Relaxed structures: amorphous Y45Nb29Hf26 oxide

A learned potential made each cell by melting and quenching, and DFT then relaxed it at 0 K.

A cell of the glass, with its volume free (Hf9Nb10O67Y16), relaxed in r2SCAN+rVV10:
102
Lattice="11.0168 0 0 0 11.0168 0 0 0 11.0168" pbc="T T T"
O 6.337 3.654 0.1
Hf 2.553 10.88 0.104
O 1.525 3.485 0.245
O 1.799 8.922 0.243
Nb 2.695 7.213 0.348
Y 10.666 4.755 0.359
O 6.78 9.088 0.499
O 4.545 10.515 0.62
Y 5.54 1.612 0.653
O 8.449 5.651 0.84
O 5.714 5.888 0.959
O 4.397 8.167 1.289
Y 8.855 1.004 1.448
O 3.149 5.818 1.571
O 1.84 0.877 1.68
Nb 7.168 4.673 1.718
Y 8.716 7.939 1.682
O 10.67 6.631 1.778
O 6.656 0.344 2.062
O 7.65 2.908 2.245
Y 2.795 3.471 2.192
Nb 5.629 9.622 2.225
O 4.787 2.683 2.418
O 10.063 9.7 2.393
O 10.578 1.984 2.699
Hf 4.816 6.472 2.688
O 1.15 4.636 3.089
O 7.221 9.009 3.093
O 9.447 4.607 3.24
O 6.63 5.662 3.229
Nb 0.953 0.881 3.326
O 1.697 9.958 3.421
Nb 10.902 5.858 3.498
O 4.891 8.22 3.685
O 4.975 10.687 3.721
O 8.511 1.162 3.891
Y 6.216 1.78 3.889
O 3.99 5.027 3.889
O 9.53 7.579 3.876
Nb 10.98 9.084 3.892
O 1.228 7.489 4.011
O 2.078 2.093 4.091
Nb 9.225 2.85 4.206
O 10.916 10.904 4.763
Y 3.409 9.459 4.884
O 7.569 3.37 4.98
Hf 6.755 9.689 5.063
O 10.5 2.974 5.549
O 10.701 5.977 5.535
O 8.678 9.608 5.592
O 6.529 0.587 5.726
O 4.334 3.016 5.84
Nb 3.904 4.829 5.755
O 6.996 7.715 5.804
O 3.534 6.926 5.876
Hf 9.015 7.464 5.948
O 10.905 8.538 5.898
O 3.029 0.239 6.219
O 2.091 4.689 6.232
Hf 1.485 7.096 6.175
Y 1.98 2.343 6.345
O 5.131 9.522 6.305
O 2.3 8.943 6.81
Hf 10.197 10.341 6.78
Y 7.137 3.987 6.987
O 5.318 5.331 7.019
O 8.558 5.816 7.101
Y 5.298 7.565 7.12
O 0.621 0.785 7.169
Y 5.234 0.697 7.457
Y 10.598 4.66 7.459
O 0.818 6.606 7.908
O 9.131 8.236 7.918
Nb 2.138 10.618 7.882
O 9.028 0.209 8.07
O 9.03 3.144 8.143
O 3.157 1.632 8.166
O 6.319 2.44 8.321
O 0.438 9.684 8.353
O 0.93 3.169 8.469
O 6.044 10.176 8.943
O 7.251 4.917 9.131
Hf 8.313 6.657 9.059
Y 10.454 1.448 9.243
O 6.325 7.433 9.191
O 3.546 4.259 9.309
O 3.403 10.022 9.253
O 9.994 5.656 9.488
Y 0.107 7.876 9.535
O 1.45 0.713 9.734
Nb 2.459 2.857 9.659
Hf 7.755 2.94 9.736
Y 8.184 10.063 9.715
Y 5.293 5.355 9.901
O 3.859 7.274 9.864
Hf 5.175 8.973 10.233
O 9.084 8.035 10.484
O 7.428 1.129 10.584
O 1.291 6.304 10.663
O 9.804 10.985 10.807
O 3.532 1.771 10.875
O 9.507 2.868 10.875

A cell of the glass, with its volume free (Hf9Nb10O67Y16), relaxed in r2SCAN+rVV10:
102
Lattice="11.1832 0 0 0 11.1832 0 0 0 11.1832" pbc="T T T"
Y 8.484 6.398 0.002
Y 0.178 9.309 0.043
Nb 10.201 2.605 0.086
O 10.761 6.999 0.186
Nb 2.674 0.433 0.295
Nb 5.591 1.877 0.332
O 9.249 4.165 0.346
O 6.165 6.643 0.565
O 2.738 9.727 0.665
Y 8.207 10.536 0.657
Y 4.192 5.579 0.752
O 1.769 4.728 0.877
O 10.271 10.872 1.242
Nb 1.079 6.397 1.255
O 4.659 0.495 1.374
O 8.152 8.43 1.414
O 6.749 2.821 1.518
O 4.143 3.525 1.735
O 1.782 1.002 1.847
O 10.758 2.486 1.935
O 2.855 6.95 1.889
O 0.668 8.44 2.036
O 8.43 6.031 2.185
Y 1.997 3.199 2.437
Hf 6.59 7.361 2.376
O 5.31 8.919 2.462
O 0.057 5.932 2.726
O 7.557 11.063 2.747
Y 9.019 4.015 2.76
Y 2.741 8.908 2.81
Hf 10.999 0.475 2.893
Y 9.771 7.79 2.852
O 5.709 5.591 3.04
Hf 5.585 3.519 3.129
Hf 5.583 10.837 3.19
O 5.251 1.621 3.732
O 9.936 9.98 3.734
O 2.265 4.61 4.043
O 1.207 10.636 3.97
O 9.722 1.396 4.142
O 3.791 10.416 4.051
O 7.353 3.637 4.314
O 7.71 7.639 4.268
O 1.998 2.078 4.438
O 10.086 4.416 4.512
Hf 8.437 11.1 4.74
O 1.934 8.051 4.946
Y 0.608 5.662 4.958
O 4.735 7.25 4.959
O 10.321 7.445 5.042
O 4.788 3.861 5.079
O 6.412 10.799 5.131
Hf 2.659 0.354 5.175
Y 6.136 5.583 5.368
Y 0.106 9.415 5.454
Hf 2.826 3.586 5.734
Y 5.951 1.847 5.805
Y 8.987 3.411 6.034
Nb 8.549 7.555 6.029
Nb 3.4 7.651 6.083
O 9.151 9.745 6.136
O 8.116 1.346 6.256
O 3.735 1.671 6.307
O 8.21 5.753 6.289
O 0.831 3.883 6.364
O 2.68 5.831 6.416
O 4.256 9.411 6.62
O 1.659 10.529 6.609
O 7.028 8.366 6.895
O 6.818 3.417 7.323
O 5.34 5.802 7.451
Nb 5.876 9.857 7.505
O 5.695 0.635 7.75
O 9.705 7.821 7.685
O 3.38 3.833 7.808
O 9.749 2.987 8.09
O 3.281 7.523 8.059
O 1.65 1.74 8.187
O 10.531 10.886 8.182
Hf 0.509 3.361 8.274
Nb 9.289 9.546 8.351
O 7.721 10.53 8.366
Y 7.772 1.577 8.637
Y 3.939 1.818 8.578
Nb 3.015 5.662 8.613
Hf 1.347 10.944 8.581
Nb 6.113 4.642 8.689
O 1.254 5.211 8.79
O 5.475 9.175 9.11
O 7.544 5.442 9.425
O 1.296 9.089 9.362
O 3.257 10.995 9.428
O 5.956 2.766 9.7
O 4.519 4.934 9.809
Y 3.448 8.725 9.895
O 9.319 9.231 10.222
O 0.476 3.04 10.313
O 2.858 6.666 10.42
O 9.06 1.346 10.508
O 0.984 0.303 10.612
O 6.613 0.544 10.807
O 3.654 1.987 10.808

A cell of the glass, with its volume free (Hf9Nb10O64Y14), relaxed in r2SCAN+rVV10:
97
Lattice="10.9623 0 0 0 10.9623 0 0 0 10.9623" pbc="T T T"
O 3.765 9.08 0.092
Y 9.895 10.737 0.143
O 4.914 0.583 0.193
Y 10.819 3.109 0.283
O 7.514 7.882 0.328
O 6.296 5.36 0.528
O 1.511 6.875 0.798
O 4.516 3.121 0.88
Y 5.206 7.439 0.9
Nb 6.44 0.1 1.037
O 1.948 2.83 1.212
Hf 2.109 8.961 1.231
O 9.13 4.243 1.436
O 10.22 1.415 1.473
O 9.397 6.788 1.576
Y 6.962 3.546 1.797
O 2.283 10.935 1.804
O 6.196 9.475 1.935
O 8.991 9.964 2.007
O 7.242 1.426 2.117
Hf 8.038 8.22 2.234
O 3.465 7.775 2.293
Hf 3.377 3.293 2.555
O 6.44 7.058 2.815
O 0.978 8.403 2.894
O 3.503 5.198 3.065
Hf 9.525 5.47 3.056
Hf 2.039 6.614 3.096
Y 9.208 0.82 3.315
O 5.393 3.456 3.374
O 0.538 5.107 3.385
Nb 2.005 0.568 3.594
O 3.962 1.488 3.624
O 7.773 4.639 3.698
O 1.704 2.521 3.872
O 9.091 7.395 3.938
O 0.223 0.093 4
Y 5.658 5.62 4.211
O 9.963 2.708 4.352
O 2.532 10.274 4.756
O 7.172 1.633 4.864
Nb 5.274 2.087 4.946
O 2.092 7.168 5.023
Y 0.606 9.067 4.959
O 8.589 9.914 4.993
Nb 0.61 3.709 5.073
Y 8.262 3.501 5.546
O 2.246 4.353 5.685
O 10.136 4.914 5.71
O 7.23 6.576 5.707
Nb 8.424 8.098 5.667
O 5.696 3.779 5.807
O 5.316 0.431 6.107
O 4.37 6.029 6.067
O 3.87 2.253 6.461
Y 7.419 0.117 6.637
O 9.972 7.789 6.597
O 0.555 2.668 6.785
Nb 2.809 7.258 6.854
O 1.45 8.604 6.925
Hf 3.883 4.255 7.013
O 7.315 8.863 7.07
O 8.991 1.731 7.216
O 4.309 8.316 7.181
O 0.247 10.733 7.529
O 8.021 4.231 7.563
Y 6.081 6.762 7.58
Y 9.773 5.727 7.819
Nb 4.73 1.122 7.946
O 2.571 5.663 7.937
Nb 10.86 1.458 8.056
O 6.54 1.877 8.067
O 5.271 4.924 8.374
O 5.759 10.463 8.49
Hf 0.468 8.877 8.745
O 3.296 0.143 8.764
O 8.081 6.733 8.758
Nb 8.114 2.871 8.879
O 4.066 2.711 9.047
O 2.497 7.947 8.992
Hf 4.145 9.21 9.107
O 0.156 6.901 9.158
O 9.606 9.468 9.224
Y 7.535 8.93 9.356
O 5.566 7.859 9.506
O 0.955 1.663 9.633
O 9.461 1.654 9.637
O 9.493 4.247 9.575
O 1.247 4.506 10.09
Nb 1.907 6.156 10.061
O 6.967 3.233 10.331
Hf 5.034 4.283 10.264
O 3.757 5.813 10.621
O 0.902 9.595 10.624
O 7.636 10.769 10.624
Y 2.933 1.487 10.743
Y 8.386 5.87 10.811

A cell of the glass, with its volume free (Hf9Nb10O67Y16), relaxed in r2SCAN+rVV10:
102
Lattice="11.0783 0 0 0 11.0783 0 0 0 11.0783" pbc="T T T"
O 4.294 8.025 0.213
O 5.806 5.684 0.403
O 1.494 6.997 0.467
O 7.18 2.492 0.561
O 9.461 8.43 0.93
Nb 0.025 1.644 1.019
Hf 6.396 0.76 1.154
O 4.562 1.602 1.215
O 2.752 10.178 1.181
O 1.756 2.202 1.251
O 3.158 4.827 1.297
O 8.178 10.654 1.327
O 10.922 10.717 1.601
Y 7.097 4.347 1.682
Y 5.963 7.746 1.747
O 0.081 5.027 2.039
O 5.467 10.105 2.087
Y 2.26 6.444 2.446
Nb 9.687 9.591 2.367
O 10.221 1.968 2.61
Y 3.394 3.063 2.56
Nb 3.597 10.108 2.934
O 4.458 6.918 3.131
O 6.921 1.298 3.155
O 5.485 3.902 3.177
O 8.709 3.945 3.165
O 6.828 6.106 3.153
O 9.227 6.796 3.157
O 7.492 8.747 3.328
O 2.512 8.636 3.377
O 2.959 0.635 3.554
Nb 10.137 5.231 3.562
O 8.999 10.949 3.7
O 10.598 8.958 3.927
Hf 8.73 1.971 4.013
Hf 6.687 10.513 4.019
O 1.876 2.958 4.138
O 3.317 5.021 4.147
Nb 5.206 5.476 4.163
O 0.812 6.199 4.227
O 4.856 10.029 4.505
Nb 7.931 7.267 4.637
O 10.774 4.003 4.975
Y 1.443 8.222 5.243
Hf 1.694 4.582 5.306
Y 1.851 1.196 5.366
O 10.317 1.368 5.43
Hf 9.957 10.369 5.408
O 8.888 5.852 5.468
O 6.231 6.831 5.518
O 7.54 0.176 5.648
O 0.888 10.335 5.635
O 8.332 3.041 5.712
O 8.635 8.604 5.787
O 5.293 4.62 6.122
O 2.329 6.255 6.414
O 3.275 8.651 6.56
Hf 10.164 3.063 6.653
O 2.596 3.162 6.659
O 3.555 0.691 6.773
Y 7.503 4.791 6.875
O 0.189 7.657 6.968
O 0.585 4.574 7.244
Y 4.321 6.635 7.173
O 9.627 10.449 7.382
Y 4.801 3.008 7.708
Nb 3.378 10.158 7.65
Y 7.268 11.046 7.773
O 5.299 9.817 7.905
O 0.417 1.995 7.965
Y 9.349 8.12 7.962
O 9.096 3.817 8.112
Nb 1.029 6.389 8.073
O 6.603 1.957 8.26
O 7.924 6.49 8.298
O 1.542 10.179 8.356
Nb 1.882 3.355 8.476
O 3.519 4.749 8.472
Hf 10.885 0.063 8.849
O 7.637 9.179 8.849
O 6.37 4.483 8.944
O 2.405 7.308 8.973
O 5.306 7.032 9.055
O 3.165 2.212 9.2
O 10.612 6.607 9.192
O 8.969 0.584 9.653
O 1.326 4.691 9.704
O 10.366 9.356 9.736
O 3.619 10.074 9.689
Y 8.189 2.721 9.754
Hf 5.456 8.995 9.824
Nb 6.969 6.023 9.893
O 0.833 0.557 10.531
O 6.377 10.709 10.524
Y 3.572 5.954 10.561
Y 1.716 8.944 10.627
Hf 8.482 9.693 10.638
O 8.391 5.138 10.907
O 7.072 7.979 10.894
Y 3.053 0.843 10.964
O 10.283 2.941 10.986
Y 10.725 5.317 11.011

A cell of the glass, with its volume free (Hf9Nb10O67Y16), relaxed in r2SCAN+rVV10:
102
Lattice="10.8932 0 0 0 10.8932 0 0 0 10.8932" pbc="T T T"
O 3.726 10.815 0.136
Nb 3.316 1.87 0.209
Nb 2.72 5.119 0.23
O 5.132 8.513 0.251
O 4.175 3.625 0.432
O 7.494 6.642 0.49
O 1.672 3.447 0.645
O 0.88 10.297 0.718
O 7.878 1.071 0.795
Y 5.93 10.478 1.032
Hf 9.748 10.834 1.003
O 7.913 9.37 1.191
O 5.221 1.666 1.344
Y 9.208 5.448 1.32
O 2.237 8.247 1.498
O 5.602 5.354 1.68
Nb 5.808 3.45 1.773
O 10.223 7.3 1.813
Nb 2.58 10.205 1.785
O 2.897 5.734 1.885
O 2.591 1.333 1.998
Y 4.461 7.406 1.984
O 7.751 3.602 2.132
O 10.193 1.456 2.545
O 4.274 9.697 2.507
O 10.074 9.596 2.607
Y 1.165 2.992 2.776
Hf 8.329 8.241 2.841
Hf 0.736 8.018 2.957
O 10.225 4.154 3.059
O 6.387 7.796 3.078
O 8.485 6.287 3.402
O 1.634 9.883 3.449
O 5.501 3.412 3.622
Hf 8.77 2.707 3.654
O 1.248 6.168 3.767
O 7.519 1.136 4.047
O 2.925 3.86 3.992
Y 6.466 5.639 4.012
O 4.2 6.629 4.229
Y 10.654 10.873 4.3
O 8.278 9.501 4.379
O 1.536 1.622 4.618
Nb 2.736 5.572 4.81
Y 10.053 5.657 4.836
O 10.751 8.003 4.796
Y 4.067 2.037 4.864
O 8.166 4.066 5.007
O 5.092 0.02 5.107
Nb 7.003 10.588 5.217
O 10.016 2.077 5.284
O 0.888 4.359 5.682
Y 4.124 8.755 5.776
O 2.312 7.201 6.043
O 6.374 8.784 6.032
Nb 0.755 2.549 6.127
O 6.336 5.761 6.148
O 2.292 9.851 6.289
O 10.325 10.19 6.281
O 3.457 4.834 6.537
O 8.893 6.435 6.545
Hf 0.72 8.653 6.583
O 5.434 2.561 6.681
O 7.648 0.277 6.847
O 2.777 2.155 6.779
Y 7.284 3.998 7.064
Hf 7.048 7.316 7.209
O 4.562 7.569 7.629
O 0.394 1.599 7.752
Nb 4.014 3.443 7.882
O 10.33 4.24 7.99
O 0.546 7.132 7.963
O 4.432 10.192 7.998
Y 2.357 0.193 8.156
Y 2.693 6.384 8.162
O 8.523 8.427 8.201
Y 9.624 10.77 8.235
Y 6.008 0.797 8.265
Hf 9.731 6.074 8.359
O 5.384 4.512 8.524
O 0.675 9.713 8.471
O 7.763 2.198 8.747
O 7.73 5.504 8.693
O 2.563 4.136 8.97
O 4.331 1.945 9.178
O 6.348 7.482 9.19
Nb 4.704 8.72 9.273
O 2.853 8.446 9.415
Y 0.457 3.073 9.56
O 6.48 10.098 9.715
O 1.933 1.459 9.949
O 9.954 1.374 10.213
Hf 6.177 5.593 10.204
O 9.682 6.971 10.176
Hf 8.039 8.307 10.22
O 9.597 9.658 10.244
O 1.39 6.11 10.275
O 4.171 6.131 10.251
Y 0.671 8.342 10.274
Nb 8.307 2.487 10.522
O 6.776 3.708 10.753
O 9.601 3.871 10.753

A cell of the glass, with its volume free (Hf9Nb10O67Y16), relaxed in r2SCAN+rVV10:
102
Lattice="10.971 0 0 0 10.971 0 0 0 10.971" pbc="T T T"
O 6.582 3.201 0.034
O 9.379 3.405 0.36
O 2.992 0.66 0.479
O 1.812 3.592 0.614
O 2.759 8.774 0.587
Hf 7.931 1.984 0.943
O 0.084 6.437 1.056
O 10.896 9.089 1.113
Nb 6.951 10.095 1.162
O 7.898 5.973 1.309
O 6.717 8.127 1.261
Y 5.747 4.763 1.442
O 8.692 10.925 1.522
Y 4.438 7.574 1.604
O 4.996 9.929 1.566
O 4.367 3.111 1.706
Y 9.778 4.857 1.776
Nb 3.019 10.392 1.755
O 3.547 5.632 1.874
O 6.609 1.001 2.347
Nb 2.413 4.191 2.284
O 1.431 10.594 2.709
O 8.549 2.87 2.772
O 0.811 4.912 2.975
Hf 7.592 7.265 2.957
Nb 10.852 9.255 3.056
O 3.776 0.387 3.342
O 5.759 6.511 3.303
O 9.504 7.931 3.283
O 7.046 9.424 3.287
O 2.431 2.678 3.37
O 3.689 8.705 3.419
Y 4.769 2.328 3.749
O 8.621 5.576 3.732
O 6.304 3.983 3.834
O 10.196 10.745 3.829
Hf 5.193 10.008 3.944
Y 8.112 0.39 4.109
O 1.005 8.207 4.123
Nb 8.175 3.77 4.444
O 3.742 4.756 4.478
Y 1.698 1.015 4.556
Y 10.853 6.255 4.571
O 5.922 0.706 4.937
O 10.049 4.096 4.948
Hf 5.589 5.639 5.28
O 8.58 2.166 5.466
Y 2.72 8.343 5.639
O 7.04 7.09 5.686
O 8.465 9.749 5.682
O 3.592 2.289 5.761
O 1.635 5.945 5.827
O 4.882 9.375 5.815
O 10.954 0.985 5.955
O 1.223 3.177 5.976
O 2.505 10.641 6.001
Nb 2.898 4.153 6.06
O 7.267 4.545 6.143
O 4.467 6.962 6.336
Nb 10.365 2.71 6.387
O 9.883 7.007 6.528
O 0.247 9.244 6.836
Y 4.577 0.489 6.883
O 4.683 4.413 6.888
Nb 9.402 9.075 7.055
Hf 6.025 8.284 7.186
Hf 8.266 5.959 7.262
O 9.838 4.49 7.422
O 6.434 10.267 7.714
Y 1.086 0.17 7.812
O 2.423 7.882 7.82
O 2.379 4.793 7.95
Y 0.687 6.283 7.921
O 6.27 6.2 8.138
O 8.004 7.943 8.052
O 10.676 2.138 8.202
O 7.946 2.48 8.214
O 9.256 10.503 8.338
Y 6.237 3.803 8.488
O 3.271 10.723 8.508
O 5.515 1.703 8.597
Y 4.105 6.17 8.68
Hf 7.355 0.625 8.881
O 4.872 8.306 8.951
O 2.136 2.042 9.137
O 8.185 5.095 9.213
Hf 9.486 3.423 9.305
Hf 2.973 9.04 9.356
O 0.323 4.527 9.54
O 10.405 7.508 9.53
Nb 2.071 3.733 9.656
O 0.989 9.717 9.674
O 4.056 4.011 9.777
O 2.165 6.788 10.014
O 8.92 1.299 10.228
Y 7.299 7.08 10.238
O 7.851 9.444 10.494
Y 9.887 10.32 10.512
Y 4.604 1.954 10.707
O 6.453 0.556 10.796
O 5.356 6.284 10.857
Nb 0.697 7.654 10.871
